Relaxed surfaces of TiMoGe (Pnma)

Miller indices refer to the conventional cell with roughly a = 6.8 Å, b = 3.4 Å, c = 8.0 Å. A slab's termination, or an adsorbate's site, needn't be the most stable one. Unless it was free, the lattice is the bulk crystal's, which may come from another functional.

A (210) slab (20 Ge, 20 Mo and 20 Ti atoms), relaxed in r2SCAN:
60
Lattice="8.2136 0 0 0 9.6005 0 0 0 25.4223" pbc="T T F"
Ge 1.001 0.474 7.24
Ge 3.106 5.274 7.24
Ti 2.6 2.69 7.768
Ti 1.507 7.49 7.768
Mo 0.631 4.746 8.023
Mo 3.476 9.546 8.023
Ge 5.232 1.808 8.084
Mo 7.757 2.422 8.065
Ge 7.089 6.608 8.084
Mo 4.563 7.223 8.065
Ti 5.446 4.456 8.346
Ti 6.874 9.256 8.346
Ti 1.395 0.313 9.937
Ge 1.14 2.928 9.886
Ti 2.712 5.113 9.937
Ge 2.967 7.729 9.886
Mo 3.63 2.424 10.241
Mo 0.477 7.225 10.241
Mo 4.648 0.013 10.278
Mo 7.672 4.813 10.278
Ti 6.813 2.079 10.568
Ti 5.507 6.879 10.568
Ge 5.235 4.251 10.884
Ge 7.086 9.051 10.884
Ge 2.998 0.563 12.159
Ge 1.109 5.364 12.159
Ti 1.406 2.738 12.409
Ti 2.701 7.538 12.409
Mo 0.542 0.037 12.679
Mo 4.649 2.384 12.743
Mo 3.565 4.838 12.679
Mo 7.672 7.185 12.743
Ti 6.808 4.484 13.014
Ti 5.513 9.285 13.014
Ge 7.105 1.858 13.263
Ge 5.216 6.659 13.263
Ge 2.979 2.971 14.538
Ge 1.128 7.771 14.538
Ti 2.706 0.343 14.855
Ti 1.401 5.144 14.855
Mo 0.541 2.409 15.144
Mo 3.565 7.209 15.144
Mo 4.584 4.798 15.181
Mo 7.737 9.598 15.181
Ti 5.501 2.109 15.485
Ge 7.074 4.294 15.536
Ti 6.819 6.909 15.485
Ge 5.247 9.094 15.536
Ti 2.768 2.766 17.076
Ti 1.339 7.567 17.076
Ge 1.125 0.614 17.338
Ge 2.982 5.414 17.338
Mo 3.651 0 17.358
Mo 7.583 2.476 17.399
Mo 0.456 4.8 17.358
Mo 4.738 7.276 17.399
Ti 5.613 4.532 17.654
Ti 6.707 9.332 17.654
Ge 5.108 1.948 18.183
Ge 7.212 6.748 18.183

A (101) slab (8 Ge, 8 Mo and 8 Ti atoms), relaxed in r2SCAN:
24
Lattice="3.3994 0 0 0 10.6494 0 0 0 24.0727" pbc="T T F"
Ge 0.85 8.158 7.269
Ti 2.55 10.122 7.696
Ti 0.85 5.472 8.205
Mo 2.55 3.16 8.431
Ge 0.85 1.228 8.584
Mo 2.55 7.455 9.102
Mo 0.85 9.497 9.741
Ge 2.55 5.139 10.194
Mo 0.85 3.262 10.358
Ti 2.55 0.851 10.795
Ti 0.85 6.681 11.402
Ge 2.55 8.762 11.5
Ge 0.85 1.887 12.573
Ti 2.55 3.968 12.67
Ti 0.85 9.799 13.278
Mo 2.55 7.388 13.715
Ge 0.85 5.51 13.878
Mo 2.55 1.153 14.332
Mo 0.85 3.194 14.971
Ge 2.55 9.421 15.489
Mo 0.85 7.489 15.642
Ti 2.55 5.177 15.868
Ti 0.85 0.527 16.377
Ge 2.55 2.492 16.804

A (001) slab (8 Ge, 8 Mo and 8 Ti atoms), relaxed in r2SCAN:
24
Lattice="3.3994 0 0 0 6.7784 0 0 0 29.7872" pbc="T T F"
Ge 0.85 1.607 7.474
Ti 2.55 6.416 7.683
Mo 0.85 4.302 8.25
Mo 2.55 2.499 9.189
Ge 2.55 5.111 9.929
Ti 0.85 0.354 10.091
Ti 0.85 3.75 11.474
Ge 2.55 1.743 11.653
Mo 2.55 5.892 12.339
Mo 0.85 0.914 13.351
Ge 0.85 5.046 13.996
Ti 2.55 3.037 14.2
Ti 2.55 6.426 15.587
Ge 0.85 1.657 15.791
Mo 0.85 4.303 16.437
Mo 2.55 2.503 17.448
Ge 2.55 5.132 18.134
Ti 0.85 0.361 18.314
Ti 0.85 3.743 19.696
Ge 2.55 1.722 19.858
Mo 2.55 5.888 20.598
Mo 0.85 0.913 21.537
Ti 2.55 3.026 22.104
Ge 0.85 4.996 22.313

A (112) slab (20 Ge, 20 Mo and 20 Ti atoms), relaxed in r2SCAN:
60
Lattice="7.583 0 0 3.0478 10.2175 0 0 0 25.8615" pbc="T T F"
Ge 4.04 1.799 7.255
Ge 10.309 9.64 7.369
Mo 5.649 3.68 7.672
Ti 1.593 1.194 7.893
Mo 2.569 7.194 8.13
Ge 4.925 6.016 8.182
Ti 7.547 6.243 8.205
Mo 4.939 8.523 8.201
Ti 7.69 9.537 8.279
Ge 8.111 3.607 8.366
Ti 3.06 4.141 8.523
Mo 6.454 1.533 8.686
Ge 2.632 0.012 9.867
Mo 4.122 2.045 9.886
Ge 8.681 7.856 10.005
Ti 3.129 9.635 10.119
Ti 5.998 4.329 10.209
Mo 8.665 5.34 10.418
Mo 3.482 6.644 10.424
Ti 6.089 7.65 10.517
Ti 1.44 2.427 10.789
Ge 3.495 4.211 11.101
Mo 8.022 10.024 11.132
Ge 6.493 1.834 11.176
Ge 4.127 8.4 12.209
Mo 2.606 0.212 12.348
Ge 7.165 6.019 12.346
Ti 9.159 7.84 12.619
Ti 4.494 2.536 12.84
Mo 7.185 3.566 12.91
Mo 1.922 4.844 12.952
Ti 4.613 5.874 13.022
Ti 7.531 0.57 13.243
Ge 1.942 2.391 13.516
Mo 6.501 8.199 13.513
Ge 4.979 0.01 13.652
Ge 2.614 6.576 14.685
Mo 4.133 8.604 14.729
Ge 5.612 4.199 14.761
Ti 7.667 5.983 15.073
Ti 3.018 0.76 15.344
Mo 5.625 1.766 15.437
Mo 8.024 3.071 15.444
Ti 3.109 4.081 15.652
Ti 9.026 8.992 15.743
Ge 0.425 0.555 15.856
Mo 4.985 6.366 15.975
Ge 6.475 8.398 15.995
Mo 2.653 6.877 17.175
Ti 6.047 4.269 17.339
Ge 8.579 4.803 17.495
Ti 4.464 9.091 17.582
Mo 6.538 1.216 17.732
Ti 1.56 2.167 17.656
Ge 4.182 2.394 17.68
Mo 7.215 10.105 17.66
Ti 7.514 7.216 17.968
Mo 3.458 4.73 18.19
Ge 9.429 8.988 18.492
Ge 5.067 6.611 18.606
